Relaxed structures from a DFT study of interstitial O near the interface of amorphous Al2O3 on amorphous InGaZn4O7

They can include metastable forms and reference structures, such as a clean host or a free molecule. Learned potentials proposed many of the starting structures, and made any amorphous part.

A periodic cell (Al52Ga11In11O156Zn44, charge +1, net moment 1 μB), relaxed in HSE06:
274
Lattice="11 0 0 0 11 0 0 0 25.5228" pbc="T T T"
Al 3.612 1.331 0.008
Zn 3.571 4.354 0.04
Zn 0.54 1.315 0.119
O 5.516 3.87 0.149
Zn 2.322 6.887 0.233
O 8.569 7.756 0.167
Al 10.679 4.591 0.314
Zn 5.093 8.64 0.35
Zn 10.536 7.905 0.431
Ga 6.641 0.49 0.478
In 7.572 5.83 0.644
O 7.001 9.723 0.558
O 3.196 8.794 0.742
Zn 8.621 2.285 1.393
O 2.99 5.592 1.42
O 6.011 7.196 1.393
O 3.953 1.858 1.663
O 10.438 1.543 1.794
O 6.856 1.351 2.092
O 7.776 3.959 2.055
O 10.847 4.489 2.105
O 0.818 7.619 2.112
In 7.746 8.442 2.091
In 5.719 3.185 2.22
Zn 4.46 6.53 2.341
Zn 1.336 5.747 2.53
O 8.646 6.581 2.563
Zn 2.363 8.86 2.561
Zn 10.713 10.871 2.729
O 9.514 9.37 2.948
Ga 3.056 0.947 3.005
O 1.68 10.654 3.023
Zn 0.375 2.811 3.054
O 4.909 4.892 3.269
In 8.93 4.811 3.626
Zn 10.458 7.7 3.557
O 3.786 7.892 3.611
O 6.936 9.529 3.622
Zn 6.282 0.572 3.796
O 2.166 2.426 3.757
O 4.378 10.967 3.801
O 5.374 2.526 4.304
O 1.956 5.458 4.408
Zn 5.272 8.917 4.431
In 3.442 3.871 4.523
Ga 8.62 10.015 4.589
O 10.314 0.118 4.75
O 10.285 3.378 4.674
Zn 5.77 5.744 4.792
O 0.921 8.347 4.892
O 9.94 6.263 5.033
Zn 2.621 7.299 5.082
Zn 1.092 10.296 5.072
O 7.604 0.409 5.291
O 7.557 4.95 5.265
O 6.373 7.35 5.582
Zn 4.232 0.451 5.677
Zn 9.888 1.684 5.74
In 0.426 4.857 5.739
O 8.944 8.617 5.754
Ga 8.146 6.843 5.896
O 4.579 4.685 6.045
In 6.222 3.228 6.105
O 2.387 0.194 6.199
O 5.068 9.733 6.186
In 10.746 7.96 6.622
O 8.239 2.416 6.672
O 1.794 3.591 6.708
O 3.265 7.71 6.856
Zn 6.614 10.797 6.881
O 5.305 1.469 6.968
Zn 1.615 1.655 7.09
Zn 5.359 8.145 7.247
O 0.563 6.164 7.439
Zn 2.777 9.571 7.449
O 10.745 1.55 7.608
O 0.76 9.427 7.581
O 8.047 1.605 7.682
O 8.747 6.915 7.729
Zn 4.718 5.17 7.933
O 6.33 4.053 8.072
Zn 2.325 6.807 8.255
O 6.738 9.623 8.428
Ga 2.028 3.857 8.544
O 5.651 6.751 8.544
Zn 4.262 1.17 8.579
Zn 0.039 10.832 8.643
Zn 7.379 5.659 8.804
O 2.588 2.13 8.909
Zn 9.998 2.811 8.882
O 3.841 10.302 8.928
Zn 10.259 5.726 8.974
Zn 6.91 2.583 9.103
O 3.175 5.138 9.114
In 8.328 8.539 9.142
O 8.823 4.405 9.314
O 0.483 4.024 9.513
O 9.503 10.154 9.703
O 2.386 7.731 9.887
O 5.645 1.42 9.992
Zn 5.7 10.226 10.092
O 8.616 2.069 10.172
O 1.165 0 10.261
O 10.47 7.119 10.288
O 7.57 7.087 10.403
Zn 5.555 7.275 10.41
In 2.851 9.623 10.698
Ga 8.569 0.367 10.859
In 2.147 1.704 11.007
Ga 1.103 7.277 11.086
Ga 8.439 3.691 11.202
Zn 3.482 5.13 11.244
O 4.767 8.839 11.241
O 6.595 3.863 11.315
Zn 10.795 9.998 11.422
O 7.175 10.375 11.366
Ga 5.352 2.452 11.477
O 3.675 3.202 11.521
Zn 0.44 4.425 11.492
Zn 8.994 6.979 11.746
O 3.486 0.324 11.835
O 9.609 4.955 11.864
O 4.967 6.147 11.951
O 1.208 8.836 12.049
O 1.73 5.793 12.079
O 9.779 0.425 12.218
O 0.707 2.646 12.174
O 9.415 8.669 12.656
Zn 6.464 5.293 12.798
O 8.447 2.655 12.933
Zn 4.735 7.861 12.991
Zn 7.748 9.59 13.046
O 5.619 1.621 13.176
Ga 10.177 1.979 13.167
Al 4.098 0.525 13.449
O 7.993 6.243 13.617
Zn 0.026 8.594 13.71
Zn 9.664 5.31 13.838
O 3.016 7.542 13.897
Zn 4.293 3.254 14.134
Al 2.016 6.082 14.064
O 6.347 8.342 14.107
Ga 7.102 2.416 14.16
Zn 1.555 2.694 14.182
O 2.715 4.432 14.25
O 0.226 6.682 14.242
O 3.17 1.662 14.299
O 6.173 4.066 14.344
O 10.536 3.745 14.403
O 4.225 9.984 14.357
O 0.184 1.257 14.46
O 7.212 10.655 14.62
O 1.243 9.639 14.855
Al 7.558 7.321 14.985
Al 2.856 8.922 14.969
Al 5.794 9.772 15.267
Al 0.363 0.001 15.588
O 7.799 1.888 15.793
O 9.038 7.822 15.848
Al 8.124 0.179 16.003
O 4.33 5.686 16.019
O 1.813 6.012 16.001
O 9.709 10.416 15.971
Al 10.756 3.779 16.125
Al 5.884 4.781 16.073
Al 0.182 6.717 16.069
O 4.591 3.242 16.18
Al 2.946 4.442 16.169
O 6.789 6.381 16.228
O 1.487 3.26 16.278
O 5.33 0.165 16.565
O 10.097 5.424 16.589
O 3.177 8.409 16.609
O 6.371 8.903 16.703
O 7.391 4.162 16.979
Al 9.72 8.96 16.979
O 0.896 0.542 17.088
Al 4.838 1.78 17.135
O 0.324 8.194 17.076
O 9.841 2.885 17.258
Al 3.502 6.495 17.417
Al 7.957 2.544 17.543
Al 1.611 2.001 17.551
Al 8.549 5.361 17.552
O 7.731 0.01 17.741
Al 6.411 7.457 17.797
Al 1.912 8.649 17.846
O 3.06 4.729 17.945
O 3.279 1.533 17.951
Al 6.079 10.244 17.985
O 6.166 2.344 18.22
O 5.014 6.559 18.44
O 7.773 6.596 18.563
O 2.406 7.189 18.631
O 9.474 9.43 18.673
O 2.212 10.033 18.847
O 1.086 2.943 18.941
O 8.785 1.899 19.097
Al 10.191 3.073 19.112
O 9.159 4.574 19.104
O 5.973 8.818 19.077
Al 8.935 0.138 19.244
O 5.083 0.135 19.323
Al 3.322 0.337 19.256
Al 2.502 4.184 19.496
Al 5.731 3.101 19.731
O 3.935 3.106 20.114
O 6.441 4.695 20.059
O 1.126 5.29 20.073
Al 5.179 5.931 20.081
O 0.722 8.41 20.147
Al 9.996 8.505 20.065
Al 8.169 5.627 20.151
O 10.666 0.25 20.264
Al 2.015 6.953 20.333
Al 1.171 10.145 20.422
O 9.32 6.999 20.462
O 3.561 5.573 20.641
Al 5.035 8.64 20.565
O 7.749 10.805 20.557
O 2.436 0.423 20.791
Al 6.1 0.343 20.858
O 10.521 3.026 20.952
O 3.306 8.328 20.97
O 5.897 2.066 21.152
O 5.843 7.156 21.192
Al 0.559 4.36 21.422
O 9.512 9.185 21.645
Al 10.738 1.422 21.668
O 5.287 9.986 21.651
Al 4.253 2.625 21.85
O 8.363 5.549 22.018
O 2.171 3.765 22.052
O 1.825 6.63 22.134
Al 9.015 7.297 22.182
Al 8.4 10.486 22.223
O 0.939 10.074 22.358
O 9.229 1.125 22.523
Al 3.275 5.333 22.505
Al 2.341 0.315 22.578
Al 2.969 8.068 22.73
O 3.949 1.145 22.776
O 4.702 4.076 22.819
O 1.055 1.61 22.943
O 6.83 0.32 22.987
O 10.777 4.818 22.961
O 7.625 7.926 23.008
Al 5.965 7.216 23.078
O 4.199 6.827 23.166
Al 8.945 4.585 23.33
O 10.419 7.492 23.267
O 7.551 3.38 23.392
Al 10.606 9.306 23.363
Al 5.063 10.556 23.372
Al 7.889 1.659 23.533
O 3.251 9.84 23.475
Al 0.793 6.358 23.631
Al 1.633 3.267 23.764
O 8.958 9.945 23.888
Al 6.038 4.215 23.987
O 2.282 5.1 24.096
O 5.75 8.866 24.073
O 6.526 5.875 24.208
O 1.911 7.877 24.186
Al 7.701 8.882 24.543
O 2.995 2.723 24.752
Al 2.111 9.557 24.988
O 5.042 0.395 25.071
O 0.382 3.165 25.089
O 9.067 4.747 25.112
O 0.289 9.546 25.076
O 8.007 1.472 25.258
O 0.353 6.153 25.414
O 2.174 0.3 25.503

A periodic cell (Al52Ga11In11O156Zn44), relaxed in HSE06:
274
Lattice="11 0 0 0 11 0 0 0 25.5228" pbc="T T T"
Al 3.618 1.34 0.025
Zn 3.549 4.389 0.049
Zn 0.535 1.315 0.1
O 5.489 3.883 0.168
O 8.549 7.77 0.168
Al 10.684 4.593 0.278
Zn 2.211 6.969 0.362
Zn 10.503 7.911 0.42
Zn 5.087 8.626 0.374
Ga 6.639 0.499 0.492
O 6.989 9.726 0.579
In 7.574 5.836 0.656
O 3.198 8.833 0.767
Zn 8.62 2.291 1.392
O 2.969 5.613 1.43
O 6.005 7.202 1.446
O 3.981 1.834 1.682
O 10.442 1.515 1.752
O 7.748 3.99 2.008
O 10.876 4.482 2.042
O 6.893 1.357 2.09
O 0.861 7.601 2.08
In 7.741 8.467 2.126
In 5.708 3.189 2.279
Zn 4.449 6.495 2.378
O 8.671 6.596 2.526
Zn 1.331 5.697 2.589
Zn 2.376 8.87 2.61
Zn 10.744 10.875 2.746
O 9.538 9.352 2.949
Zn 0.385 2.791 3.016
O 1.72 10.671 3.037
Ga 3.098 0.954 3.054
O 4.778 4.832 3.339
Zn 10.477 7.672 3.524
In 8.925 4.808 3.583
O 3.797 7.889 3.642
O 6.986 9.614 3.683
O 2.194 2.439 3.764
O 4.443 0.02 3.867
Zn 6.391 0.64 3.866
O 5.684 2.491 4.336
O 10.211 3.322 4.473
O 1.807 5.461 4.494
Zn 5.275 8.966 4.455
Ga 8.691 10.006 4.628
O 10.354 0.11 4.739
In 3.266 3.93 4.708
Zn 5.688 5.757 4.807
O 0.934 8.376 4.837
O 9.915 6.31 5.01
Zn 2.577 7.268 5.088
Zn 1.122 10.315 5.125
O 7.511 5.065 5.16
O 7.781 0.45 5.45
O 6.333 7.379 5.57
Zn 4.324 0.522 5.744
Zn 9.623 1.57 5.777
In 0.149 4.702 5.833
O 8.934 8.625 5.818
Ga 8.123 6.837 5.884
In 6.457 3.276 6.1
O 4.614 4.62 6.079
O 2.458 0.234 6.207
O 5.09 9.761 6.228
In 10.773 7.919 6.563
O 8.533 2.885 6.705
O 1.779 3.562 6.657
O 3.266 7.697 6.846
Zn 6.671 10.778 6.925
O 5.489 1.49 7.047
O 9.429 3.988 7.04
Zn 1.52 1.622 7.079
Zn 5.34 8.121 7.234
O 0.538 6.15 7.444
Zn 2.82 9.578 7.43
O 0.799 9.406 7.509
O 10.69 1.412 7.613
O 8.69 6.89 7.736
Zn 4.712 5.14 7.949
O 6.347 4.073 8.083
Zn 2.293 6.8 8.237
Ga 1.993 3.845 8.506
O 6.768 9.643 8.472
Zn 4.27 1.187 8.562
O 5.622 6.749 8.556
Zn 0.054 10.77 8.627
Zn 9.909 2.896 8.697
Zn 7.358 5.674 8.832
O 2.582 2.126 8.883
Zn 10.206 5.708 8.947
O 3.857 10.314 8.93
Zn 6.914 2.588 9.048
O 3.146 5.12 9.097
In 8.342 8.507 9.123
O 0.451 4.011 9.481
O 8.739 4.504 9.532
O 9.514 10.109 9.696
O 2.386 7.724 9.877
O 5.643 1.436 9.978
O 8.547 2.047 10.008
Zn 5.707 10.24 10.102
O 1.181 10.965 10.248
O 10.461 7.1 10.287
Zn 5.543 7.29 10.414
O 7.543 7.145 10.451
In 2.852 9.62 10.689
Ga 8.567 0.377 10.778
In 2.129 1.698 10.971
Ga 1.099 7.266 11.07
Ga 8.42 3.701 11.207
Zn 3.471 5.117 11.227
O 4.762 8.854 11.255
O 6.572 3.846 11.377
Zn 0.415 4.425 11.445
Zn 10.785 9.975 11.403
O 7.169 10.442 11.385
Ga 5.34 2.442 11.473
O 3.661 3.191 11.52
Zn 8.997 6.957 11.746
O 3.466 0.33 11.84
O 9.621 4.947 11.94
O 4.948 6.146 11.951
O 1.2 8.819 12.047
O 9.801 0.462 12.118
O 1.725 5.786 12.076
O 0.724 2.659 12.171
O 9.411 8.668 12.665
Zn 6.454 5.298 12.799
O 8.447 2.621 12.898
Zn 4.73 7.858 12.988
Zn 7.746 9.6 13.022
Ga 10.187 1.972 13.127
O 5.598 1.621 13.189
Al 4.076 0.529 13.453
O 7.98 6.239 13.639
Zn 0.03 8.586 13.701
Zn 9.664 5.311 13.869
O 3.015 7.539 13.903
Al 2.015 6.077 14.048
Ga 7.103 2.413 14.139
Zn 4.291 3.246 14.127
O 6.337 8.346 14.108
Zn 1.546 2.698 14.165
O 3.157 1.659 14.324
O 2.717 4.432 14.256
O 0.233 6.68 14.261
O 0.178 1.234 14.424
O 10.527 3.728 14.419
O 6.177 4.061 14.353
O 4.217 9.989 14.363
O 7.215 10.652 14.619
O 1.242 9.632 14.859
Al 7.548 7.327 14.988
Al 2.855 8.92 14.97
Al 5.792 9.775 15.261
Al 0.365 0.003 15.575
O 7.801 1.892 15.782
O 9.018 7.831 15.862
Al 8.127 0.183 15.996
O 4.335 5.685 16.024
O 1.83 6.014 16.015
O 9.712 10.421 15.973
Al 10.758 3.777 16.132
Al 5.888 4.78 16.071
Al 0.202 6.712 16.082
O 4.586 3.244 16.181
Al 2.953 4.438 16.169
O 6.787 6.383 16.238
O 1.487 3.262 16.282
O 5.329 0.169 16.566
O 10.103 5.427 16.599
O 3.175 8.412 16.612
O 6.356 8.906 16.704
O 7.394 4.165 16.982
Al 9.72 8.963 16.978
O 0.897 0.551 17.075
Al 4.835 1.782 17.13
O 0.322 8.194 17.082
O 9.84 2.885 17.264
Al 3.495 6.493 17.414
Al 7.957 2.544 17.537
Al 1.613 2.005 17.551
Al 8.547 5.37 17.553
O 7.732 0.012 17.736
Al 6.406 7.459 17.797
Al 1.912 8.651 17.849
O 3.28 1.533 17.955
O 3.063 4.726 17.95
Al 6.078 10.247 17.984
O 6.165 2.343 18.214
O 5.007 6.567 18.444
O 7.769 6.601 18.567
O 2.403 7.191 18.633
O 9.476 9.435 18.674
O 2.209 10.039 18.845
O 1.084 2.943 18.943
O 8.779 1.902 19.098
Al 10.187 3.077 19.115
O 9.158 4.581 19.107
O 5.979 8.822 19.08
Al 8.933 0.142 19.243
O 5.085 0.135 19.33
Al 3.325 0.338 19.26
Al 2.503 4.187 19.505
Al 5.733 3.1 19.726
O 3.939 3.104 20.114
O 6.439 4.695 20.052
O 1.125 5.297 20.074
Al 5.178 5.932 20.081
O 0.724 8.416 20.147
Al 9.998 8.511 20.067
Al 8.165 5.636 20.152
O 10.668 0.256 20.263
Al 2.018 6.958 20.337
Al 1.172 10.149 20.426
O 9.322 7.004 20.464
O 3.56 5.572 20.64
Al 5.039 8.639 20.568
O 7.75 10.806 20.556
O 2.441 0.419 20.793
Al 6.102 0.343 20.87
O 10.517 3.031 20.951
O 3.311 8.328 20.972
O 5.904 2.068 21.148
O 5.85 7.154 21.188
Al 0.553 4.367 21.422
O 9.512 9.194 21.643
Al 10.739 1.428 21.669
O 5.292 9.98 21.657
Al 4.263 2.627 21.849
O 2.168 3.765 22.036
O 8.345 5.56 22.015
O 1.831 6.642 22.135
Al 9.017 7.303 22.186
Al 8.4 10.49 22.225
O 0.94 10.077 22.358
O 9.227 1.131 22.52
Al 3.274 5.332 22.508
Al 2.346 0.315 22.582
Al 2.978 8.064 22.742
O 3.954 1.147 22.77
O 4.702 4.077 22.821
O 1.063 1.611 22.93
O 10.761 4.842 22.943
O 6.829 0.323 22.975
O 7.624 7.936 23.007
Al 5.97 7.213 23.081
O 4.208 6.821 23.156
Al 8.934 4.594 23.324
O 10.429 7.504 23.259
O 7.537 3.386 23.391
Al 10.608 9.313 23.365
Al 5.062 10.557 23.38
Al 7.883 1.667 23.53
O 3.257 9.839 23.471
Al 0.808 6.367 23.636
Al 1.648 3.265 23.759
O 8.954 9.949 23.89
Al 6.025 4.218 24.012
O 2.268 5.088 24.08
O 5.749 8.863 24.089
O 6.523 5.88 24.219
O 1.935 7.87 24.209
Al 7.689 8.892 24.55
O 3 2.733 24.768
O 0.368 3.161 25.044
Al 2.119 9.563 24.991
O 5.047 0.407 25.066
O 9.064 4.758 25.095
O 0.294 9.542 25.073
O 8.003 1.47 25.247
O 0.332 6.169 25.392
O 2.176 0.313 25.466

A periodic cell (Al52Ga11In11O156Zn44), relaxed in HSE06:
274
Lattice="11 0 0 0 11 0 0 0 25.5228" pbc="T T T"
Al 3.619 1.344 0.002
Zn 3.571 4.39 0.029
Zn 0.55 1.334 0.133
O 8.566 7.748 0.145
O 5.524 3.893 0.15
Al 10.688 4.588 0.323
Zn 5.095 8.63 0.348
Zn 2.237 6.968 0.356
Zn 10.518 7.906 0.428
Ga 6.641 0.485 0.48
O 7.006 9.719 0.546
In 7.569 5.807 0.649
O 3.208 8.838 0.756
Zn 8.618 2.271 1.405
O 3.003 5.609 1.416
O 6.008 7.191 1.38
O 3.957 1.862 1.658
O 10.442 1.54 1.787
O 6.852 1.349 2.082
O 7.784 3.946 2.056
O 10.881 4.477 2.104
O 0.89 7.598 2.097
In 7.755 8.423 2.075
In 5.724 3.193 2.235
Zn 4.472 6.528 2.361
O 8.632 6.548 2.513
Zn 1.375 5.699 2.571
Zn 2.415 8.884 2.6
Zn 10.729 10.862 2.714
O 9.556 9.328 2.896
Ga 3.073 0.96 3.015
O 1.698 10.667 3.006
Zn 0.362 2.787 3.095
O 4.906 4.892 3.284
In 8.941 4.811 3.627
Zn 10.524 7.7 3.555
O 3.823 7.904 3.631
O 6.967 9.532 3.594
Zn 6.288 0.606 3.82
O 2.181 2.433 3.769
O 4.389 10.986 3.813
O 5.443 2.549 4.311
O 1.992 5.451 4.436
Zn 5.344 8.895 4.47
Ga 8.642 9.998 4.536
In 3.473 3.84 4.583
O 10.329 0.113 4.71
O 10.248 3.368 4.656
Zn 5.771 5.73 4.821
O 0.953 8.36 4.889
O 9.993 6.272 4.987
Zn 2.65 7.303 5.099
Zn 1.085 10.312 5.065
O 7.712 0.461 5.199
O 7.59 5.012 5.273
O 6.354 7.362 5.581
Zn 4.227 0.401 5.71
Zn 9.588 1.595 5.72
In 0.42 4.823 5.722
O 8.954 8.6 5.705
Ga 8.131 6.853 5.886
O 4.623 4.669 6.07
O 2.372 0.162 6.22
In 6.303 3.202 6.161
O 5.229 9.798 6.179
In 10.745 7.935 6.602
O 1.806 3.569 6.683
O 8.253 2.534 6.81
O 3.276 7.762 6.867
Zn 6.728 10.94 6.924
O 5.213 1.524 6.951
Zn 1.545 1.644 7.045
Zn 5.394 8.233 7.297
O 0.576 6.146 7.415
Zn 2.691 9.571 7.503
O 10.702 1.501 7.571
O 0.704 9.392 7.623
O 7.922 1.432 7.723
O 8.755 6.921 7.71
Zn 4.707 5.148 7.958
O 6.288 4.032 8.157
Zn 2.339 6.8 8.239
O 6.731 9.606 8.448
Ga 1.985 3.837 8.53
O 5.63 6.758 8.537
Zn 4.229 1.175 8.569
Zn 10.991 10.85 8.637
Zn 9.805 2.798 8.695
Zn 7.343 5.639 8.812
O 2.548 2.118 8.911
O 3.823 10.296 8.927
Zn 6.921 2.471 9.049
Zn 10.258 5.706 8.952
O 3.138 5.12 9.108
In 8.328 8.524 9.134
O 8.797 4.429 9.328
O 0.422 4.006 9.458
O 9.486 10.14 9.73
O 2.392 7.718 9.884
O 5.606 1.401 10.006
Zn 5.705 10.236 10.098
O 8.632 2.083 10.216
O 10.465 7.109 10.268
O 1.152 10.977 10.254
O 7.557 7.083 10.407
Zn 5.543 7.278 10.401
In 2.844 9.617 10.699
Ga 8.565 0.377 10.867
In 2.127 1.692 10.988
Ga 1.097 7.262 11.069
Ga 8.432 3.702 11.179
Zn 3.468 5.121 11.23
O 4.764 8.844 11.245
O 6.593 3.867 11.366
Zn 0.414 4.404 11.426
Zn 10.785 9.978 11.399
O 7.157 10.415 11.399
Ga 5.351 2.465 11.468
O 3.665 3.197 11.534
Zn 8.993 6.966 11.729
O 3.446 0.315 11.855
O 9.604 4.96 11.864
O 4.95 6.147 11.947
O 1.195 8.816 12.043
O 1.709 5.775 12.07
O 9.771 0.39 12.241
O 0.699 2.644 12.167
O 9.402 8.644 12.663
Zn 6.456 5.298 12.798
O 8.462 2.666 12.959
Zn 4.729 7.859 12.983
Zn 7.753 9.594 13.043
Ga 10.175 1.958 13.145
O 5.602 1.634 13.186
Al 4.079 0.537 13.454
O 7.985 6.236 13.631
Zn 0.023 8.595 13.699
Zn 9.661 5.308 13.826
O 3.009 7.543 13.895
Al 2.007 6.081 14.049
Zn 4.291 3.252 14.123
O 6.336 8.339 14.111
Ga 7.101 2.425 14.157
Zn 1.544 2.719 14.163
O 3.153 1.669 14.317
O 2.722 4.441 14.253
O 0.229 6.692 14.252
O 10.574 3.782 14.411
O 6.17 4.071 14.355
O 4.218 9.993 14.361
O 0.17 1.282 14.472
O 7.213 10.648 14.627
O 1.238 9.65 14.847
Al 7.554 7.323 14.983
Al 2.849 8.927 14.961
Al 5.787 9.772 15.262
Al 0.365 0.014 15.582
O 7.789 1.889 15.8
O 9.02 7.838 15.857
Al 8.122 0.182 16.004
O 4.335 5.693 16.024
O 1.822 6.016 16.009
O 9.712 10.43 15.976
Al 10.769 3.798 16.13
Al 5.886 4.785 16.072
Al 0.194 6.721 16.072
O 4.588 3.248 16.183
Al 2.954 4.444 16.167
O 6.794 6.385 16.238
O 1.495 3.268 16.287
O 5.328 0.171 16.567
O 10.103 5.44 16.608
O 3.17 8.418 16.604
O 6.345 8.903 16.706
O 7.392 4.17 16.982
Al 9.722 8.969 16.976
O 0.905 0.545 17.086
Al 4.84 1.786 17.133
O 0.325 8.202 17.075
O 9.846 2.898 17.255
Al 3.496 6.498 17.413
Al 1.616 2.006 17.549
Al 7.962 2.554 17.537
Al 8.546 5.374 17.552
O 7.731 10.997 17.742
Al 6.409 7.46 17.797
Al 1.913 8.657 17.844
O 3.064 4.734 17.949
O 3.283 1.537 17.956
Al 6.074 10.245 17.983
O 6.17 2.346 18.219
O 5.009 6.568 18.442
O 7.769 6.601 18.572
O 2.405 7.198 18.631
O 9.483 9.433 18.675
O 1.089 2.945 18.942
O 2.216 10.037 18.851
O 8.791 1.897 19.086
Al 10.193 3.079 19.108
O 9.155 4.577 19.105
O 5.979 8.822 19.081
Al 8.936 0.138 19.239
O 5.086 0.137 19.326
Al 3.326 0.342 19.26
Al 2.505 4.189 19.5
Al 5.735 3.101 19.73
O 3.94 3.107 20.112
O 6.442 4.695 20.059
O 1.128 5.298 20.074
Al 5.181 5.933 20.078
Al 10.004 8.507 20.065
Al 8.171 5.632 20.154
O 0.729 8.415 20.152
O 10.672 0.255 20.265
Al 2.021 6.96 20.337
Al 1.175 10.149 20.427
O 9.33 7 20.462
O 3.564 5.575 20.637
Al 5.04 8.64 20.567
O 7.756 10.807 20.557
O 2.442 0.423 20.795
Al 6.106 0.344 20.861
O 10.519 3.031 20.947
O 3.314 8.327 20.975
O 5.901 2.066 21.151
O 5.852 7.155 21.186
Al 0.56 4.363 21.421
O 9.522 9.189 21.643
Al 10.742 1.429 21.666
O 5.293 9.986 21.651
Al 4.255 2.626 21.848
O 2.178 3.764 22.036
O 8.371 5.55 22.018
O 1.835 6.64 22.136
Al 9.029 7.297 22.184
Al 8.409 10.486 22.222
O 0.944 10.079 22.363
O 9.234 1.127 22.521
Al 3.279 5.333 22.502
Al 2.344 0.32 22.585
Al 2.982 8.061 22.742
O 3.954 1.146 22.774
O 4.708 4.077 22.813
O 1.061 1.62 22.932
O 6.837 0.318 22.981
O 10.781 4.82 22.957
O 7.632 7.937 22.992
Al 5.976 7.213 23.071
O 4.213 6.818 23.157
Al 8.951 4.586 23.334
O 10.437 7.493 23.264
O 7.555 3.378 23.388
Al 10.615 9.306 23.366
Al 5.066 10.554 23.372
Al 7.894 1.658 23.535
O 3.258 9.837 23.471
Al 0.818 6.358 23.646
Al 1.643 3.275 23.76
O 8.966 9.945 23.886
Al 6.043 4.217 23.985
O 2.274 5.093 24.079
O 5.752 8.861 24.067
O 6.546 5.874 24.192
O 1.938 7.866 24.21
Al 7.702 8.883 24.536
O 3.013 2.741 24.745
Al 2.121 9.564 24.987
O 5.046 0.4 25.062
O 0.392 3.171 25.081
O 9.075 4.736 25.113
O 0.299 9.534 25.079
O 8.011 1.466 25.255
O 0.343 6.157 25.414
O 2.175 0.318 25.461
